Relaxed structures: P63/mmc C(0001) on P-3m1 MgI2(0001)

3 cells of C(0001) on 1 of MgI2(0001), with [01-10] along [11-20]; the film is strained by −2.3% and −2.3% in the plane and −0.1% along its normal. The learned potential PET-MAD placed the film on the substrate, for up to three pairs of terminations. DFT then relaxed up to 6 Å on each side of the interface, with the rest of the substrate held and the rest of the film rigid, and the same atoms of each slab alone.

The interface (24 C, 6 I and 3 Mg atoms), relaxed in r2SCAN+rVV10:
33
Lattice="4.1553 0 0 -2.0777 3.5986 0 0 0 44.8" pbc="T T F"
I 2.075 1.196 6.926
Mg 2.073 3.593 8.58
I -0.005 2.395 10.241
I 2.078 1.2 13.761
Mg 0 0 15.427
I 0 2.399 17.092
I 2.087 1.19 20.58
Mg -2.068 3.589 22.245
I 0.01 2.388 23.911
C -0.668 1.17 27.489
C 0.717 1.169 27.489
C -1.361 2.369 27.489
C 1.41 2.369 27.489
C -0.668 3.569 27.489
C 0.717 3.569 27.489
C 0.054 0 30.859
C 2.825 0 30.859
C 0.747 1.2 30.859
C 2.132 1.199 30.859
C -1.33 2.399 30.859
C 0.054 2.399 30.859
C 0.086 0.041 34.211
C 1.471 0.041 34.212
C -0.606 1.24 34.212
C 2.164 1.24 34.211
C 0.086 2.44 34.211
C 1.471 2.44 34.212
C 1.445 0.037 37.737
C 2.83 0.037 37.737
C -0.632 1.236 37.737
C 0.753 1.236 37.737
C -1.325 2.436 37.737
C 1.445 2.436 37.737

The slab of P-3m1 MgI2(0001) alone (6 I and 3 Mg atoms), relaxed in r2SCAN+rVV10:
9
Lattice="4.1553 0 0 -2.0777 3.5986 0 0 0 30.24" pbc="T T F"
I 2.075 1.196 6.618
Mg 2.073 3.593 8.272
I -0.005 2.395 9.932
I 2.078 1.2 13.453
Mg 0 0 15.118
I 0 2.399 16.784
I 2.077 1.198 20.302
Mg 2.076 3.598 21.965
I -0.001 2.398 23.622

The strained slab of P63/mmc C(0001) alone (24 C atoms), relaxed in r2SCAN+rVV10:
24
Lattice="4.1553 0 0 -2.0777 3.5986 0 0 0 24" pbc="T T F"
C -0.662 1.189 6.797
C 0.722 1.188 6.797
C -1.355 2.388 6.797
C 1.415 2.389 6.797
C -0.662 3.588 6.797
C 0.722 3.587 6.797
C 0.057 0.005 10.27
C 2.827 0.006 10.27
C 0.749 1.205 10.27
C 2.134 1.205 10.27
C -1.328 2.405 10.27
C 0.056 2.404 10.27
C 0.079 0.02 13.735
C 1.464 0.019 13.735
C -0.614 1.219 13.735
C 2.156 1.219 13.735
C 0.079 2.419 13.735
C 1.464 2.419 13.735
C 1.438 0.015 17.261
C 2.823 0.015 17.26
C -0.64 1.215 17.261
C 0.745 1.215 17.26
C -1.332 2.415 17.26
C 1.438 2.414 17.261
